Relaxed crystal structures

SiO2 (Pm-3m), relaxed in r2SCAN0:
{"group": "Pm-3m", "cell": {"a": 11.865}, "sites": [["Si", "24k", 0, 0.1836, 0.3695], ["O", "12h", 0.2183, 0.5, 0], ["O", "12i", 0, 0.2953, 0.2953], ["O", "24m", 0.1105, 0.1105, 0.3417]]}
